Relaxed structures from a DFT study of the reaction H* + H* → H2(g) (recombinative desorption) at neighbouring atoms of two dimers in one row (Ge-H and Ge-H) on otherwise clean Ge(001)-2×1, strained by −1.5% in its plane

They can include metastable forms and reference structures, such as a clean host or a free molecule. Learned potentials proposed many of the starting structures, and made any amorphous part.

A slab (Ge112H34), relaxed in r2SCAN+rVV10 with the first 64 atoms held:
146
Lattice="15.761 0 0 0 15.761 0 0 0 22.5" pbc="T T F"
H 1.97 0.81 6
H 5.91 0.81 6
H 9.851 0.81 6
H 13.791 0.81 6
H 1.97 3.13 6
H 5.91 3.13 6
H 9.851 3.13 6
H 13.791 3.13 6
H 1.97 4.751 6
H 5.91 4.751 6
H 9.851 4.751 6
H 13.791 4.751 6
H 1.97 7.07 6
H 5.91 7.07 6
H 9.851 7.07 6
H 13.791 7.07 6
H 1.97 8.691 6
H 5.91 8.691 6
H 9.851 8.691 6
H 13.791 8.691 6
H 1.97 11.01 6
H 5.91 11.01 6
H 9.851 11.01 6
H 13.791 11.01 6
H 1.97 12.631 6
H 5.91 12.631 6
H 9.851 12.631 6
H 13.791 12.631 6
H 1.97 14.951 6
H 5.91 14.951 6
H 9.851 14.951 6
H 13.791 14.951 6
Ge 1.97 1.97 7.013
Ge 5.91 1.97 7.013
Ge 9.851 1.97 7.013
Ge 13.791 1.97 7.013
Ge 1.97 5.91 7.013
Ge 5.91 5.91 7.013
Ge 9.851 5.91 7.013
Ge 13.791 5.91 7.013
Ge 1.97 9.851 7.013
Ge 5.91 9.851 7.013
Ge 9.851 9.851 7.013
Ge 13.791 9.851 7.013
Ge 1.97 13.791 7.013
Ge 5.91 13.791 7.013
Ge 9.851 13.791 7.013
Ge 13.791 13.791 7.013
Ge 0 1.97 8.442
Ge 3.94 1.97 8.442
Ge 7.88 1.97 8.442
Ge 11.821 1.97 8.442
Ge 0 5.91 8.442
Ge 3.94 5.91 8.442
Ge 7.88 5.91 8.442
Ge 11.821 5.91 8.442
Ge 0 9.851 8.442
Ge 3.94 9.851 8.442
Ge 7.88 9.851 8.442
Ge 11.821 9.851 8.442
Ge 0 13.791 8.442
Ge 3.94 13.791 8.442
Ge 7.88 13.791 8.442
Ge 11.821 13.791 8.442
Ge 3.99 0.003 9.862
Ge 7.861 -0.001 9.862
Ge 11.88 0 9.867
Ge 15.746 0.002 9.862
Ge 3.956 3.941 9.869
Ge 7.824 3.94 9.874
Ge 11.83 3.936 9.868
Ge 15.698 3.941 9.87
Ge 4.003 7.878 9.867
Ge 7.873 7.884 9.874
Ge 11.88 7.882 9.87
Ge 15.751 7.879 9.865
Ge 3.954 11.819 9.865
Ge 7.826 11.82 9.867
Ge 11.841 11.821 9.861
Ge 15.701 11.82 9.868
Ge 1.991 0.004 11.209
Ge 9.872 0.008 11.202
Ge 1.941 3.942 11.209
Ge 9.826 3.949 11.221
Ge 2 7.878 11.209
Ge 9.888 7.871 11.226
Ge 1.944 11.819 11.209
Ge 9.835 11.801 11.203
Ge 5.928 0.015 11.367
Ge 13.822 0.01 11.376
Ge 13.755 3.944 11.382
Ge 5.882 3.956 11.389
Ge 5.937 7.868 11.382
Ge 13.824 7.868 11.375
Ge 5.885 11.81 11.377
Ge 13.76 11.815 11.382
Ge 1.965 1.972 12.617
Ge 9.848 1.963 12.623
Ge 1.967 5.91 12.621
Ge 9.822 5.903 12.631
Ge 1.966 9.849 12.616
Ge 9.822 9.858 12.626
Ge 1.965 13.792 12.61
Ge 9.849 13.783 12.582
Ge 5.895 9.84 12.848
Ge 13.789 9.836 12.845
Ge 5.866 13.8 12.818
Ge 13.803 13.799 12.837
Ge 5.898 1.977 12.85
Ge 13.784 1.974 12.856
Ge 5.934 5.914 12.884
Ge 13.767 5.907 12.863
Ge 7.927 13.803 14.137
Ge 3.855 1.844 14.217
Ge 11.736 1.857 14.224
Ge 0.07 2.107 14.216
Ge 7.937 2.15 14.219
Ge 0.064 5.773 14.212
Ge 7.994 5.856 14.23
Ge 3.866 6.049 14.216
Ge 11.719 6.059 14.223
Ge 11.747 9.633 14.206
Ge 3.857 9.709 14.219
Ge 7.95 9.779 14.183
Ge 0.071 9.975 14.21
Ge 0.077 13.658 14.211
Ge 3.848 13.929 14.218
Ge 11.747 13.962 14.172
Ge 0.976 0.004 15.015
Ge 8.88 0.081 15.04
Ge 2.958 3.95 15.022
Ge 10.806 3.959 15.014
Ge 0.974 7.872 15.018
Ge 2.958 11.816 15.012
Ge 11.04 11.8 14.979
Ge 8.578 11.811 15.37
Ge 8.667 7.847 15.484
Ge 8.434 3.984 15.842
Ge 0.576 11.816 15.847
Ge 3.356 0.006 15.86
Ge 11.266 0.004 15.857
Ge 0.575 3.942 15.857
Ge 3.352 7.877 15.863
Ge 11.207 7.863 15.896
H 7.931 7.882 16.84
H 8.227 11.867 16.864

A slab (Ge112H36), relaxed in r2SCAN+rVV10 with the first 64 atoms held:
148
Lattice="15.761 0 0 0 15.761 0 0 0 25" pbc="T T F"
H 1.97 0.81 6
H 5.91 0.81 6
H 9.851 0.81 6
H 13.791 0.81 6
H 1.97 3.13 6
H 5.91 3.13 6
H 9.851 3.13 6
H 13.791 3.13 6
H 1.97 4.751 6
H 5.91 4.751 6
H 9.851 4.751 6
H 13.791 4.751 6
H 1.97 7.07 6
H 5.91 7.07 6
H 9.851 7.07 6
H 13.791 7.07 6
H 1.97 8.691 6
H 5.91 8.691 6
H 9.851 8.691 6
H 13.791 8.691 6
H 1.97 11.01 6
H 5.91 11.01 6
H 9.851 11.01 6
H 13.791 11.01 6
H 1.97 12.631 6
H 5.91 12.631 6
H 9.851 12.631 6
H 13.791 12.631 6
H 1.97 14.951 6
H 5.91 14.951 6
H 9.851 14.951 6
H 13.791 14.951 6
Ge 1.97 1.97 7.013
Ge 5.91 1.97 7.013
Ge 9.851 1.97 7.013
Ge 13.791 1.97 7.013
Ge 1.97 5.91 7.013
Ge 5.91 5.91 7.013
Ge 9.851 5.91 7.013
Ge 13.791 5.91 7.013
Ge 1.97 9.851 7.013
Ge 5.91 9.851 7.013
Ge 9.851 9.851 7.013
Ge 13.791 9.851 7.013
Ge 1.97 13.791 7.013
Ge 5.91 13.791 7.013
Ge 9.851 13.791 7.013
Ge 13.791 13.791 7.013
Ge 0 1.97 8.442
Ge 3.94 1.97 8.442
Ge 7.88 1.97 8.442
Ge 11.821 1.97 8.442
Ge 0 5.91 8.442
Ge 3.94 5.91 8.442
Ge 7.88 5.91 8.442
Ge 11.821 5.91 8.442
Ge 0 9.851 8.442
Ge 3.94 9.851 8.442
Ge 7.88 9.851 8.442
Ge 11.821 9.851 8.442
Ge 0 13.791 8.442
Ge 3.94 13.791 8.442
Ge 7.88 13.791 8.442
Ge 11.821 13.791 8.442
Ge 3.996 0.001 9.866
Ge 7.866 0.004 9.863
Ge 11.876 0.002 9.87
Ge 15.741 0 9.869
Ge 3.96 3.94 9.869
Ge 7.824 3.939 9.871
Ge 11.834 3.936 9.864
Ge 15.705 3.939 9.866
Ge 3.998 7.88 9.869
Ge 7.861 7.879 9.862
Ge 11.867 7.88 9.867
Ge 15.745 7.881 9.868
Ge 3.956 11.821 9.867
Ge 7.834 11.821 9.866
Ge 11.84 11.821 9.862
Ge 15.703 11.822 9.868
Ge 1.994 0.001 11.209
Ge 1.946 3.941 11.208
Ge 9.829 3.941 11.213
Ge 1.995 7.881 11.212
Ge 9.864 7.883 11.207
Ge 1.945 11.821 11.21
Ge 9.837 11.814 11.206
Ge 9.871 15.758 11.211
Ge 5.937 0.006 11.373
Ge 5.887 3.948 11.389
Ge 13.763 3.934 11.374
Ge 5.937 7.875 11.382
Ge 13.809 7.885 11.375
Ge 5.892 11.816 11.374
Ge 13.764 11.827 11.381
Ge 13.814 15.754 11.39
Ge 1.969 1.971 12.616
Ge 9.852 1.968 12.626
Ge 1.969 5.909 12.618
Ge 9.815 5.909 12.597
Ge 9.85 9.849 12.592
Ge 1.968 9.851 12.62
Ge 1.969 13.792 12.617
Ge 9.886 13.79 12.594
Ge 13.805 5.907 12.836
Ge 5.906 9.851 12.849
Ge 13.794 9.851 12.849
Ge 5.895 13.794 12.834
Ge 5.908 1.97 12.855
Ge 13.793 1.971 12.856
Ge 5.925 5.912 12.872
Ge 13.774 13.79 12.871
Ge 7.968 13.772 14.149
Ge 3.862 1.839 14.216
Ge 11.751 1.823 14.231
Ge 0.078 2.102 14.218
Ge 7.949 2.121 14.23
Ge 0.077 5.772 14.22
Ge 7.991 5.818 14.21
Ge 11.733 5.932 14.154
Ge 3.866 6.049 14.214
Ge 3.864 9.716 14.219
Ge 7.986 9.852 14.153
Ge 11.715 9.852 14.153
Ge 0.074 9.984 14.219
Ge 0.072 13.652 14.214
Ge 3.862 13.929 14.217
Ge 11.708 13.885 14.209
Ge 8.919 0.054 15.042
Ge 2.964 3.946 15.018
Ge 10.779 3.89 15.044
Ge 0.976 7.879 15.021
Ge 2.962 11.821 15.017
Ge 0.977 15.755 15.016
Ge 8.567 7.857 15.422
Ge 11.055 7.888 15.441
Ge 8.646 11.816 15.438
Ge 11.133 11.847 15.418
Ge 3.358 0.004 15.858
Ge 0.582 3.936 15.861
Ge 8.403 3.971 15.857
Ge 3.356 7.88 15.859
Ge 0.583 11.821 15.859
Ge 11.295 15.732 15.856
H 8.042 7.892 16.867
H 11.64 7.867 16.862
H 8.067 11.836 16.861
H 11.656 11.81 16.864

A slab (Ge112H34), relaxed in r2SCAN+rVV10 with the first 64 atoms held:
146
Lattice="15.761 0 0 0 15.761 0 0 0 25" pbc="T T F"
H 1.97 0.81 6
H 5.91 0.81 6
H 9.851 0.81 6
H 13.791 0.81 6
H 1.97 3.13 6
H 5.91 3.13 6
H 9.851 3.13 6
H 13.791 3.13 6
H 1.97 4.751 6
H 5.91 4.751 6
H 9.851 4.751 6
H 13.791 4.751 6
H 1.97 7.07 6
H 5.91 7.07 6
H 9.851 7.07 6
H 13.791 7.07 6
H 1.97 8.691 6
H 5.91 8.691 6
H 9.851 8.691 6
H 13.791 8.691 6
H 1.97 11.01 6
H 5.91 11.01 6
H 9.851 11.01 6
H 13.791 11.01 6
H 1.97 12.631 6
H 5.91 12.631 6
H 9.851 12.631 6
H 13.791 12.631 6
H 1.97 14.951 6
H 5.91 14.951 6
H 9.851 14.951 6
H 13.791 14.951 6
Ge 1.97 1.97 7.013
Ge 5.91 1.97 7.013
Ge 9.851 1.97 7.013
Ge 13.791 1.97 7.013
Ge 1.97 5.91 7.013
Ge 5.91 5.91 7.013
Ge 9.851 5.91 7.013
Ge 13.791 5.91 7.013
Ge 1.97 9.851 7.013
Ge 5.91 9.851 7.013
Ge 9.851 9.851 7.013
Ge 13.791 9.851 7.013
Ge 1.97 13.791 7.013
Ge 5.91 13.791 7.013
Ge 9.851 13.791 7.013
Ge 13.791 13.791 7.013
Ge 0 1.97 8.442
Ge 3.94 1.97 8.442
Ge 7.88 1.97 8.442
Ge 11.821 1.97 8.442
Ge 0 5.91 8.442
Ge 3.94 5.91 8.442
Ge 7.88 5.91 8.442
Ge 11.821 5.91 8.442
Ge 0 9.851 8.442
Ge 3.94 9.851 8.442
Ge 7.88 9.851 8.442
Ge 11.821 9.851 8.442
Ge 0 13.791 8.442
Ge 3.94 13.791 8.442
Ge 7.88 13.791 8.442
Ge 11.821 13.791 8.442
Ge 3.992 0.003 9.862
Ge 7.861 -0.001 9.862
Ge 11.879 0 9.866
Ge 15.747 0.002 9.861
Ge 3.957 3.942 9.87
Ge 7.824 3.941 9.875
Ge 11.829 3.936 9.867
Ge 15.697 3.941 9.87
Ge 4.004 7.878 9.867
Ge 7.875 7.884 9.875
Ge 11.879 7.882 9.87
Ge 15.753 7.879 9.864
Ge 3.955 11.819 9.866
Ge 7.826 11.82 9.867
Ge 11.842 11.82 9.861
Ge 15.702 11.82 9.868
Ge 1.992 0.003 11.208
Ge 9.872 0.004 11.203
Ge 1.941 3.942 11.209
Ge 9.827 3.944 11.222
Ge 2.002 7.879 11.208
Ge 9.888 7.868 11.229
Ge 1.944 11.819 11.21
Ge 9.835 11.8 11.202
Ge 5.929 0.015 11.368
Ge 13.822 0.009 11.374
Ge 13.754 3.944 11.382
Ge 5.884 3.956 11.392
Ge 5.938 7.868 11.382
Ge 13.826 7.87 11.372
Ge 5.886 11.811 11.379
Ge 13.76 11.816 11.382
Ge 1.963 1.971 12.616
Ge 9.848 1.958 12.623
Ge 1.967 5.911 12.62
Ge 9.823 5.899 12.636
Ge 1.966 9.849 12.617
Ge 9.825 9.858 12.629
Ge 1.965 13.792 12.611
Ge 9.849 13.779 12.583
Ge 5.895 9.84 12.85
Ge 13.788 9.835 12.843
Ge 5.868 13.801 12.822
Ge 13.803 13.8 12.836
Ge 5.9 1.976 12.853
Ge 13.783 1.974 12.853
Ge 5.935 5.916 12.885
Ge 13.767 5.911 12.86
Ge 7.929 13.802 14.14
Ge 3.854 1.844 14.215
Ge 11.736 1.862 14.22
Ge 0.068 2.107 14.214
Ge 7.939 2.15 14.221
Ge 0.063 5.775 14.21
Ge 7.994 5.855 14.234
Ge 3.867 6.05 14.216
Ge 11.722 6.071 14.225
Ge 11.748 9.633 14.206
Ge 3.857 9.711 14.22
Ge 7.951 9.781 14.185
Ge 0.069 9.977 14.21
Ge 0.076 13.658 14.211
Ge 3.848 13.929 14.219
Ge 11.749 13.96 14.175
Ge 0.972 0.004 15.017
Ge 8.882 0.08 15.041
Ge 2.953 3.951 15.015
Ge 10.816 3.969 15.013
Ge 0.972 7.874 15.016
Ge 2.956 11.817 15.014
Ge 11.045 11.799 14.986
Ge 8.584 11.811 15.375
Ge 8.671 7.847 15.485
Ge 8.445 3.984 15.842
Ge 0.573 11.817 15.849
Ge 3.353 0.008 15.859
Ge 11.266 0.007 15.858
Ge 0.572 3.943 15.854
Ge 3.35 7.877 15.863
Ge 11.212 7.868 15.904
H 7.932 7.882 16.84
H 8.237 11.868 16.87
